Relaxed structures from a DFT study of interstitial H near the interface of amorphous Al2O3 on amorphous InGa3Zn2O8

They can include metastable forms and reference structures, such as a clean host or a free molecule. Learned potentials proposed many of the starting structures, and made any amorphous part.

A periodic cell (Al52Ga30HIn10O158Zn20, charge +1), relaxed in r2SCAN:
271
Lattice="11 0 0 0 11 0 0 0 25.3497" pbc="T T T"
Ga 8.35 3.899 0.228
O 7.867 9.37 0.226
O 0.28 9.901 0.294
In 2.503 3.895 0.435
Zn 7.567 0.318 0.704
Zn 3.593 0.668 0.674
O 5.601 7.195 0.727
Ga 5.534 5.227 0.945
Ga 9.584 9.078 0.934
Ga 3.436 7.338 0.991
O 8.946 5.457 1.148
O 5.788 3.18 1.199
O 3.679 5.464 1.155
In 10.98 6.183 1.242
O 1.514 7.72 1.192
O 8.957 2.812 1.613
O 2.985 2.28 1.67
Zn 10.905 2.863 1.701
O 3.291 10.103 1.734
O 0.365 0.985 1.766
Zn 1.445 9.685 1.909
O 8.991 10.539 2.145
O 6.278 0.323 2.172
O 0.778 4.456 2.321
O 9.877 7.785 2.339
Ga 6.036 2.067 2.596
O 6.017 5.492 2.778
Zn 8.312 6.394 2.762
O 3.936 7.819 2.768
O 7.265 7.988 3.094
Ga 10.308 0.353 3.155
Zn 8.656 3.665 3.272
Ga 5.629 7.271 3.293
Ga 2.816 1.984 3.447
Ga 3.862 9.856 3.451
In 7.302 9.999 3.475
O 0.393 9.817 3.625
O 4.647 2.518 3.841
O 7.265 2.409 3.948
Zn 4.783 4.548 3.871
O 0.972 6.709 3.874
Ga 10.725 8.052 3.974
O 2.864 0.326 4.146
Ga 1.275 4.81 4.067
O 10.016 1.835 4.264
O 8.732 5.225 4.298
Zn 2.823 7.116 4.302
O 5.431 9.774 4.406
O 1.744 2.933 4.559
O 3.127 5.186 4.659
O 2.971 8.885 5.041
O 8.68 10.649 4.953
O 5.175 7.207 5.133
Ga 8.342 1.498 5.206
Zn 1.624 10.309 5.161
Ga 5.534 2.429 5.515
O 5.937 4.237 5.596
O 10.082 7.973 5.665
Zn 10.74 2.898 5.803
O 0.562 4.697 5.834
Ga 4.636 8.825 5.96
O 6.69 1.136 6.128
In 7.852 4.982 6.211
Zn 4.853 5.821 6.359
O 8.789 2.854 6.481
In 2.474 3.822 6.489
Zn 10.809 6.321 6.643
O 4.063 2.378 6.673
In 9.198 9.554 6.717
O 0.675 10.212 6.786
O 4.579 10.402 7.011
O 7.164 9.142 7.26
O 0.963 2.396 7.381
Ga 6.358 10.776 7.359
O 9.242 5.698 7.503
O 6.358 5.991 7.611
O 1.38 7.006 7.605
O 3.707 5.026 7.704
Zn 1.528 0.554 7.84
O 4.269 8.016 7.783
Ga 0.944 8.712 7.923
O 8.923 0.263 8.077
Ga 4.445 1.863 8.374
In 8.034 2.202 8.439
O 10.165 8.851 8.524
O 6.14 1.128 8.68
Zn 3.006 6.638 8.695
Ga 3.918 9.724 8.697
In 6.236 7.782 8.772
O 3.2 0.647 8.895
Ga 5.459 4.782 8.883
Ga 0.283 2.637 9.099
O 7.138 3.975 9.075
O 2.121 9.39 9.139
Zn 8.79 5.137 9.274
O 9.621 3.177 9.533
O 4.501 3.232 9.59
O 0.331 0.805 9.699
O 5.527 9.665 9.694
O 1.537 3.821 9.792
Ga 9.642 10.903 9.785
O 4.893 6.248 9.906
Ga 9.561 7.866 9.947
O 7.852 7.207 9.957
O 10.216 6.219 10.332
H 1.918 3.176 10.449
Zn 2.145 0.063 10.512
Zn 6.327 0.269 10.522
O 8.233 0.954 10.588
O 2.368 6.762 10.783
O 9.803 9.448 11.002
In 0.823 5.314 11.201
Ga 4.04 2.781 11.299
O 2.404 1.885 11.396
O 3.154 9.747 11.51
In 9.177 2.586 11.662
Ga 4.296 6.318 11.683
Zn 7.722 6.312 11.732
O 5.291 1.472 11.9
Ga 2.212 8.253 11.933
O 10.966 3.57 12.073
O 3.767 4.476 12.052
O 8.19 4.488 12.114
O 5.958 6.92 12.336
O 10.374 1.061 12.811
Ga 1.189 1.497 12.799
Ga 9.823 9.116 12.842
O 8.347 7.971 12.935
O 0.605 8.308 12.968
O 3.484 7.453 13.08
Zn 3.995 10.292 13.16
O 0.769 5.623 13.315
Ga 6.197 1.999 13.415
O 2.07 0.033 13.533
Ga 6.577 8.242 13.469
O 8.044 2.096 13.56
O 6.021 10.082 13.67
O 6.042 3.78 13.77
Al 0.165 4.053 13.829
Al 7.869 4.174 13.819
Zn 4.124 4.224 13.874
O 1.387 2.781 14.041
Al 0.72 7.058 14.272
O 9.691 10.039 14.429
Ga 9.47 0.967 14.54
O 9.539 4.032 14.577
O 7.522 5.683 14.773
Al 3.735 7.5 14.916
O 5.448 1.423 15.065
O 4.205 5.736 15.112
O 5.774 7.651 15.091
O 3.424 9.375 15.075
Al 1.993 10.523 15.191
O 2.07 6.851 15.337
O 10.323 7.303 15.285
Al 6.369 10.898 15.266
O 3.292 3.474 15.551
Al 5.911 5.811 15.637
O 7.987 0.391 15.81
Al 1.492 2.538 15.824
Al 8.774 6.532 15.756
O 10.55 1.913 15.863
O 0.812 4.306 15.866
Al 2.498 5.159 15.896
Al 9.973 9.014 15.934
O 0.689 9.672 16.047
O 2.316 0.993 16.069
O 8.303 8.267 16.104
Al 4.795 2.747 16.197
Al 9.853 3.585 16.372
O 5.855 4.152 16.508
O 5.759 9.832 16.495
Al 6.645 8.26 16.743
Al 4.105 9.398 16.782
O 8.149 2.864 16.926
O 9.025 5.193 16.922
O 4.045 7.68 16.982
O 6.741 6.423 17.167
Al 8.015 1.193 17.424
Al 7.383 4.402 17.379
O 2.625 5.317 17.633
O 2.915 10.224 17.635
O 4.378 1.957 17.668
O 1.607 2.603 17.779
Al 1.168 9.642 17.797
Al 2.737 1.06 17.936
O 10.265 9.139 18.117
O 10.378 3.49 18.195
Al 2.91 6.992 18.158
O 1.462 7.978 18.246
O 6.602 0.621 18.317
O 9.428 0.818 18.429
Al 1.259 4.354 18.384
Al 10.979 1.829 18.539
O 6.914 8.571 18.47
O 0.966 0.248 18.583
O 0.188 5.752 18.591
Al 7.32 6.861 18.935
Al 9.536 5.079 18.968
Al 10.82 7.456 18.973
O 7.592 4.794 19.085
O 9.064 6.89 19.08
Al 5.215 1.57 19.218
Al 9.531 10.277 19.344
Al 6.449 10.08 19.418
O 4.774 9.373 19.611
O 3.463 0.956 19.674
O 3.537 6.812 19.774
O 6.046 2.92 20.13
O 1.957 4.264 20.09
O 6.032 6.454 20.084
O 0.536 1.929 20.25
O 8.046 10.121 20.228
Al 1.061 0.18 20.482
Al 6.217 4.711 20.532
O 5.785 0.472 20.618
Al 4.975 7.852 20.618
O 2.167 9.759 20.581
O 9.867 4.719 20.684
O 0.257 7.511 20.691
Al 3.847 10.481 20.676
Al 3.022 5.513 20.835
O 10.516 10.354 20.773
Al 1.379 3.043 21.264
O 4.448 4.611 21.389
Al 6.655 1.82 21.488
Al 1.8 8.171 21.541
Al 0.123 5.84 21.558
O 6.327 8.637 21.55
O 1.882 6.273 21.94
O 3.671 8.227 21.875
Al 7.696 9.593 21.89
O 8.334 2.358 21.967
O 7.263 4.893 22.03
Al 8.947 4.222 22.15
O 1.088 0.43 22.273
O 2.764 2.462 22.26
O 0.489 3.998 22.409
O 3.992 10.94 22.48
Al 10.704 10.198 22.597
Al 4.207 3.406 22.67
O 9.178 9.068 22.718
O 7.184 0.123 22.84
O 5.698 2.468 22.843
O 9.851 6.04 22.783
O 0.898 8.853 23.042
Al 2.563 0.835 23.05
Al 6.644 5.778 23.445
O 5.071 6.403 23.416
Al 8.532 1.385 23.466
Al 4.28 7.924 23.477
Al 5.455 10.815 23.52
Al 9.314 7.486 23.557
O 10.024 0.485 23.883
O 9.311 3.755 23.944
O 7.641 7.126 24.038
Al 0.077 3.972 24.085
O 5.463 9.149 24.128
O 4.098 3.498 24.431
O 2.956 8.03 24.635
O 2.148 0.555 24.702
Al 5.75 2.597 24.767
O 6.686 4.589 24.824
Al 1.127 8.402 24.786
O 5.162 0.869 24.898
O 7.575 1.919 24.869
O 0.967 5.173 25
O 10.337 7.71 24.995
O 0.55 2.601 25.097
Al 6.645 8.206 25.071
Al 0.444 0.755 25.244

A periodic cell (Al52Ga30HIn10O158Zn20, charge +1), relaxed in r2SCAN:
271
Lattice="11 0 0 0 11 0 0 0 25.3497" pbc="T T T"
Ga 8.351 3.905 0.225
O 7.858 9.376 0.22
O 0.274 9.908 0.286
In 2.506 3.907 0.427
Zn 7.547 0.324 0.701
Zn 3.589 0.681 0.677
O 5.599 7.202 0.716
Ga 5.535 5.24 0.949
Ga 9.577 9.092 0.923
Ga 3.435 7.348 0.993
O 8.936 5.47 1.14
O 5.786 3.195 1.204
O 3.678 5.474 1.153
In 10.971 6.195 1.233
O 1.51 7.728 1.187
O 8.963 2.828 1.616
O 2.981 2.297 1.671
Zn 10.911 2.875 1.694
O 3.281 10.111 1.731
O 0.353 0.994 1.764
Zn 1.434 9.697 1.901
O 8.974 10.555 2.131
O 6.261 0.35 2.174
O 0.768 4.474 2.321
O 9.861 7.796 2.327
Ga 6.028 2.093 2.612
O 6.006 5.514 2.787
Zn 8.294 6.408 2.75
O 3.927 7.829 2.773
O 7.252 7.999 3.112
Ga 10.281 0.377 3.151
Zn 8.664 3.686 3.271
Ga 5.615 7.288 3.322
Ga 2.809 2.012 3.449
Ga 3.845 9.874 3.449
In 7.278 10.016 3.459
O 0.368 9.832 3.602
O 4.637 2.544 3.857
Zn 4.767 4.575 3.879
O 0.956 6.734 3.878
O 7.261 2.447 3.952
Ga 10.702 8.072 3.963
O 2.854 0.351 4.137
Ga 1.258 4.833 4.064
O 10.006 1.856 4.275
O 8.723 5.25 4.298
Zn 2.804 7.146 4.315
O 5.412 9.789 4.402
O 1.739 2.955 4.569
O 3.108 5.213 4.664
O 8.649 10.683 4.921
O 2.946 8.921 5.045
Zn 1.59 10.344 5.125
Ga 8.32 1.529 5.212
O 5.145 7.233 5.155
Ga 5.509 2.46 5.541
O 5.911 4.274 5.601
O 10.054 8.005 5.657
Zn 10.725 2.924 5.819
O 0.534 4.72 5.821
Ga 4.619 8.869 5.969
O 6.672 1.172 6.142
In 7.823 5.001 6.202
Zn 4.821 5.851 6.39
O 8.777 2.885 6.492
In 2.466 3.872 6.487
Zn 10.757 6.329 6.609
O 4.065 2.446 6.72
In 9.121 9.581 6.677
O 0.552 10.306 6.699
O 4.55 10.458 7.007
O 7.097 9.162 7.222
O 0.976 2.485 7.425
Ga 6.332 10.82 7.392
O 9.198 5.733 7.502
O 6.323 6.003 7.64
O 1.307 7.062 7.554
Zn 1.516 0.601 7.748
O 3.646 5.092 7.738
O 4.224 8.059 7.781
Ga 0.847 8.771 7.793
O 8.825 0.276 8.043
Ga 4.446 1.927 8.432
In 8.028 2.232 8.453
O 10.101 8.934 8.518
O 6.12 1.171 8.714
Zn 2.931 6.734 8.666
Ga 3.869 9.791 8.679
In 6.192 7.815 8.768
O 3.143 0.761 8.89
Ga 5.443 4.826 8.933
O 2.035 9.547 8.915
O 7.117 3.991 9.107
Ga 0.341 2.75 9.152
Zn 8.766 5.15 9.271
O 9.636 3.217 9.566
O 5.493 9.688 9.645
O 0.241 0.879 9.66
O 4.471 3.293 9.663
Ga 9.602 10.896 9.725
O 4.88 6.3 9.941
Ga 9.503 7.917 9.935
O 1.543 3.928 9.952
O 7.803 7.253 9.965
O 10.141 6.263 10.336
Zn 1.922 0.096 10.354
O 8.214 0.956 10.548
Zn 6.306 0.232 10.555
O 2.293 6.977 10.677
Ga 3.086 3.314 10.851
O 9.779 9.477 11.005
In 0.835 5.561 11.188
O 3.027 9.852 11.297
O 2.345 1.751 11.555
In 9.074 2.543 11.656
H 0.615 3.128 11.744
Zn 7.77 6.293 11.738
Ga 4.348 6.417 11.716
Ga 2.228 8.379 11.946
O 5.321 1.047 12.045
O 3.502 4.683 12.041
O 10.886 3.675 12.069
O 8.215 4.45 12.127
O 6.021 6.908 12.396
Zn 3.797 0.055 12.577
O 10.326 1.072 12.805
Ga 9.825 9.089 12.846
Ga 1.139 1.286 12.947
O 3.504 7.533 13.017
O 8.468 7.83 12.96
O 0.623 8.322 12.964
O 0.718 5.651 13.293
Ga 6.189 1.855 13.415
Ga 6.706 8.233 13.528
O 8.044 2.086 13.599
O 2.092 10.882 13.573
O 6.014 3.668 13.667
Zn 4.153 4.167 13.748
Al 7.837 4.106 13.821
O 6.513 10.034 13.769
O 1.334 2.737 13.989
Al 0.196 4.106 13.962
Al 0.756 7.084 14.276
O 9.731 10.022 14.432
Ga 9.441 0.935 14.583
O 9.535 4.025 14.592
O 7.51 5.618 14.778
Al 3.797 7.526 14.849
O 4.23 5.718 15.01
O 5.518 1.355 15.116
O 5.804 7.617 15.113
O 3.494 9.298 15.171
O 2.134 6.852 15.293
O 10.365 7.276 15.305
Al 2.126 10.428 15.268
Al 6.47 10.828 15.32
O 3.323 3.438 15.478
Al 5.902 5.802 15.634
Al 8.804 6.487 15.719
Al 1.529 2.538 15.797
O 0.885 4.329 15.758
Al 2.583 5.158 15.842
O 8.069 0.372 15.899
O 10.556 1.919 15.866
Al 9.998 8.99 15.942
O 2.337 0.987 16.034
O 8.327 8.212 16.102
O 0.724 9.64 16.051
Al 4.819 2.705 16.163
Al 9.786 3.535 16.392
O 5.849 4.136 16.476
O 5.811 9.793 16.558
Al 6.671 8.212 16.765
Al 4.161 9.329 16.848
O 9.035 5.174 16.922
O 8.12 2.862 16.957
O 4.137 7.612 17.065
O 6.756 6.371 17.187
Al 7.359 4.429 17.38
Al 8.023 1.195 17.482
O 2.649 5.288 17.593
O 2.929 10.215 17.6
O 4.387 1.958 17.66
O 1.625 2.606 17.744
Al 1.19 9.62 17.799
Al 2.757 1.05 17.912
O 10.286 9.125 18.12
O 10.393 3.476 18.175
Al 2.935 6.953 18.162
O 1.49 7.954 18.244
O 6.609 0.609 18.347
Al 1.298 4.343 18.38
O 9.451 0.824 18.459
Al 0.004 1.818 18.521
O 6.955 8.532 18.496
O 0.989 0.241 18.565
O 0.216 5.729 18.583
Al 9.558 5.058 18.959
Al 7.345 6.828 18.959
Al 10.843 7.435 18.967
O 7.601 4.779 19.097
O 9.092 6.862 19.086
Al 5.218 1.554 19.213
Al 9.55 10.267 19.344
Al 6.46 10.043 19.432
O 4.769 9.356 19.579
O 3.467 0.945 19.659
O 3.54 6.785 19.787
O 6.05 2.898 20.138
O 1.98 4.253 20.089
O 6.04 6.435 20.098
O 0.562 1.924 20.231
O 8.064 10.14 20.232
Al 1.084 0.175 20.469
Al 6.223 4.69 20.538
O 5.765 0.446 20.629
Al 4.976 7.838 20.6
O 2.184 9.754 20.575
O 9.884 4.701 20.68
O 0.277 7.495 20.685
Al 3.871 10.477 20.67
O 10.542 10.34 20.765
Al 3.032 5.5 20.857
Al 1.391 3.033 21.261
O 4.459 4.596 21.401
Al 6.655 1.794 21.492
Al 1.812 8.166 21.535
O 6.336 8.659 21.501
Al 0.135 5.83 21.559
O 3.683 8.225 21.866
Al 7.704 9.602 21.887
O 8.336 2.353 21.962
O 7.27 4.882 22.032
O 1.891 6.264 21.954
Al 8.95 4.209 22.14
O 1.093 0.432 22.264
O 2.772 2.452 22.259
O 0.504 3.991 22.407
O 3.991 10.933 22.485
Al 10.714 10.2 22.588
Al 4.215 3.389 22.673
O 9.184 9.07 22.713
O 7.186 0.129 22.837
O 9.859 6.035 22.779
O 5.703 2.45 22.85
Al 2.564 0.828 23.05
O 0.905 8.853 23.035
Al 6.648 5.775 23.44
O 5.078 6.41 23.407
Al 8.54 1.397 23.469
Al 9.32 7.484 23.546
Al 4.281 7.925 23.472
Al 5.455 10.822 23.52
O 10.03 0.492 23.877
O 9.314 3.747 23.938
O 7.646 7.128 24.025
Al 0.079 3.975 24.079
O 5.472 9.15 24.108
O 4.102 3.495 24.431
O 2.96 8.038 24.633
O 2.146 0.558 24.703
Al 5.753 2.6 24.774
O 6.686 4.593 24.824
Al 1.129 8.407 24.781
O 5.168 0.868 24.909
O 7.577 1.927 24.872
O 0.963 5.179 24.997
O 10.337 7.717 24.987
O 0.555 2.608 25.095
Al 6.646 8.206 25.058
Al 0.441 0.763 25.241

A periodic cell (Al52Ga30HIn10O158Zn20, charge +1), relaxed in r2SCAN:
271
Lattice="11 0 0 0 11 0 0 0 25.3497" pbc="T T T"
Ga 8.351 3.912 0.226
O 7.863 9.374 0.212
O 0.275 9.907 0.287
In 2.505 3.905 0.431
Zn 7.561 0.32 0.701
Zn 3.581 0.68 0.677
O 5.59 7.207 0.682
Ga 5.535 5.243 0.942
Ga 9.581 9.087 0.926
Ga 3.447 7.355 0.981
O 3.68 5.477 1.139
O 8.945 5.48 1.126
O 5.788 3.193 1.2
In 10.984 6.195 1.236
O 1.521 7.729 1.176
O 8.964 2.834 1.612
O 2.983 2.294 1.673
Zn 10.914 2.869 1.704
O 3.285 10.105 1.724
O 0.353 0.988 1.769
Zn 1.435 9.698 1.906
O 8.986 10.552 2.129
O 6.275 0.346 2.171
O 0.779 4.469 2.322
O 9.878 7.795 2.331
Ga 6.044 2.09 2.606
Zn 8.307 6.405 2.748
O 6.017 5.521 2.772
O 3.944 7.828 2.763
O 7.265 8.004 3.085
Ga 10.289 0.368 3.167
Zn 8.682 3.677 3.281
Ga 5.631 7.294 3.321
Ga 3.857 9.87 3.442
Ga 2.826 2.009 3.455
In 7.297 10.018 3.464
O 0.385 9.83 3.617
O 7.277 2.436 3.949
O 4.655 2.54 3.854
Zn 4.793 4.57 3.875
O 0.976 6.73 3.867
Ga 10.722 8.066 3.969
O 2.864 0.344 4.134
Ga 1.279 4.83 4.066
O 10.024 1.871 4.273
O 8.739 5.25 4.293
Zn 2.825 7.14 4.303
O 5.428 9.783 4.39
O 1.756 2.955 4.573
O 3.132 5.21 4.654
O 8.697 10.682 4.91
O 2.969 8.912 5.038
Zn 1.617 10.336 5.148
Ga 8.345 1.527 5.215
O 5.175 7.232 5.151
Ga 5.542 2.454 5.534
O 5.948 4.269 5.59
O 10.078 7.994 5.664
Zn 10.747 2.93 5.836
O 0.562 4.729 5.828
Ga 4.639 8.868 5.962
O 6.697 1.151 6.125
In 7.859 5.006 6.208
Zn 4.856 5.839 6.374
O 8.796 2.888 6.493
In 2.489 3.859 6.491
Zn 10.801 6.338 6.638
O 4.099 2.443 6.714
In 9.175 9.585 6.682
O 0.616 10.276 6.744
O 4.582 10.455 7.001
O 7.146 9.163 7.217
O 1.001 2.485 7.434
Ga 6.364 10.813 7.396
O 9.234 5.731 7.513
O 6.355 6.002 7.631
O 1.336 7.063 7.62
O 3.688 5.079 7.719
Zn 1.502 0.598 7.828
O 4.252 8.063 7.77
Ga 0.902 8.775 7.882
O 8.876 0.285 8.032
Ga 4.479 1.931 8.427
In 8.073 2.236 8.464
O 10.133 8.946 8.546
O 6.159 1.185 8.7
Zn 2.993 6.714 8.665
In 6.223 7.817 8.749
Ga 3.905 9.791 8.678
O 3.191 0.75 8.893
Ga 5.476 4.825 8.929
O 2.088 9.526 9.029
O 7.151 3.997 9.114
Ga 0.391 2.758 9.178
Zn 8.811 5.15 9.285
O 0.311 0.861 9.643
O 9.677 3.221 9.575
O 5.546 9.702 9.618
O 4.496 3.293 9.667
Ga 9.659 10.903 9.717
O 1.581 4.014 9.877
O 4.871 6.3 9.914
O 7.818 7.244 9.966
Ga 9.513 7.925 9.953
O 10.177 6.283 10.352
Zn 2.101 0.147 10.456
Zn 6.318 0.276 10.541
O 8.261 0.968 10.534
Ga 3.083 3.349 10.821
O 2.369 6.99 10.755
O 9.779 9.486 11.018
In 0.868 5.566 11.195
O 3.176 9.85 11.392
O 2.186 1.869 11.485
In 9.117 2.547 11.661
Zn 7.72 6.295 11.727
Ga 4.258 6.449 11.681
H 0.661 3.078 11.788
O 5.317 1.033 12.035
O 3.474 4.697 12.04
Ga 2.238 8.433 11.997
O 10.936 3.67 12.055
O 8.239 4.472 12.118
O 5.958 6.893 12.364
O 10.368 1.073 12.834
Ga 9.803 9.1 12.849
Zn 4.209 10.585 12.867
Ga 1.215 1.249 12.972
O 8.375 7.906 12.952
O 0.605 8.331 12.971
O 3.502 7.57 13.081
O 0.723 5.651 13.303
Ga 6.161 1.913 13.363
Ga 6.605 8.203 13.508
O 8.03 2.095 13.567
O 6.009 3.713 13.647
O 2.178 10.854 13.581
Zn 4.139 4.197 13.744
O 6.119 10.001 13.737
Al 7.843 4.119 13.804
Al 0.197 4.095 13.949
O 1.33 2.722 14.004
Al 0.748 7.085 14.279
O 9.686 10.025 14.439
Ga 9.437 0.95 14.569
O 9.531 4.014 14.58
O 7.505 5.625 14.768
Al 3.778 7.528 14.914
O 4.214 5.721 15.034
O 5.466 1.385 15.072
O 5.799 7.609 15.129
O 3.509 9.312 15.212
O 2.108 6.852 15.323
O 10.341 7.278 15.286
Al 2.129 10.431 15.281
Al 6.367 10.845 15.3
O 3.303 3.448 15.479
Al 5.896 5.792 15.634
Al 8.788 6.489 15.725
O 7.987 0.375 15.836
Al 1.513 2.539 15.802
O 0.862 4.322 15.763
Al 2.559 5.152 15.847
O 10.533 1.91 15.875
Al 9.987 8.988 15.938
O 2.32 0.992 16.044
O 0.71 9.638 16.042
O 8.319 8.216 16.112
Al 4.791 2.712 16.158
Al 9.775 3.531 16.384
O 5.84 4.129 16.471
O 5.8 9.79 16.564
Al 6.671 8.214 16.773
O 8.107 2.849 16.947
O 9.019 5.167 16.916
Al 4.158 9.329 16.92
O 4.105 7.603 17.061
O 6.747 6.366 17.186
Al 7.987 1.172 17.449
Al 7.35 4.412 17.378
O 2.629 5.275 17.599
O 2.894 10.221 17.603
O 4.375 1.95 17.653
O 1.605 2.605 17.748
Al 1.163 9.619 17.795
Al 2.736 1.054 17.914
O 10.269 9.119 18.113
O 10.374 3.475 18.174
Al 2.902 6.94 18.157
O 1.47 7.954 18.246
O 6.592 0.591 18.35
O 9.43 0.813 18.415
Al 1.277 4.336 18.385
Al 10.978 1.814 18.51
O 6.939 8.518 18.507
O 0.959 0.238 18.564
O 0.201 5.728 18.579
Al 9.546 5.052 18.959
Al 7.33 6.813 18.961
Al 10.824 7.432 18.97
O 7.588 4.77 19.095
O 9.077 6.854 19.087
Al 5.21 1.538 19.204
Al 9.546 10.278 19.329
O 4.72 9.353 19.516
Al 6.445 10.005 19.485
O 3.444 0.946 19.655
O 3.523 6.773 19.776
O 6.043 2.881 20.136
O 1.961 4.252 20.093
O 6.024 6.424 20.101
O 0.539 1.925 20.224
O 8.071 10.179 20.227
Al 1.071 0.178 20.463
Al 6.209 4.675 20.538
O 5.733 0.429 20.627
Al 4.947 7.833 20.556
O 2.167 9.753 20.571
O 9.877 4.698 20.679
O 0.265 7.488 20.686
Al 3.854 10.473 20.659
O 10.534 10.336 20.757
Al 3.023 5.491 20.857
Al 1.375 3.025 21.26
O 4.448 4.58 21.393
O 6.328 8.729 21.371
Al 6.649 1.774 21.489
Al 1.799 8.168 21.529
Al 0.13 5.822 21.562
O 3.684 8.234 21.842
Al 7.708 9.619 21.871
O 8.329 2.351 21.953
O 7.263 4.874 22.027
O 1.889 6.268 21.953
Al 8.942 4.2 22.135
O 1.079 0.438 22.257
O 2.759 2.448 22.257
O 0.498 3.99 22.407
O 3.974 10.929 22.48
Al 10.706 10.203 22.582
Al 4.207 3.376 22.67
O 9.174 9.069 22.704
O 7.178 0.139 22.819
O 5.694 2.435 22.846
O 9.855 6.028 22.783
Al 2.551 0.825 23.047
O 0.898 8.857 23.031
Al 6.644 5.772 23.431
O 5.08 6.416 23.362
Al 8.543 1.414 23.469
Al 9.321 7.484 23.543
Al 4.277 7.927 23.452
Al 5.445 10.833 23.506
O 10.023 0.491 23.876
O 9.308 3.728 23.932
O 7.639 7.134 24.001
Al 0.074 3.969 24.082
O 5.492 9.147 24.056
O 4.1 3.491 24.428
O 2.964 8.047 24.618
O 2.139 0.555 24.7
Al 5.748 2.591 24.774
O 6.686 4.6 24.82
Al 1.13 8.412 24.777
O 5.159 0.86 24.906
O 7.569 1.922 24.87
O 0.961 5.174 24.995
O 10.337 7.718 24.983
Al 6.648 8.213 25.041
O 0.55 2.604 25.098
Al 0.436 0.76 25.247
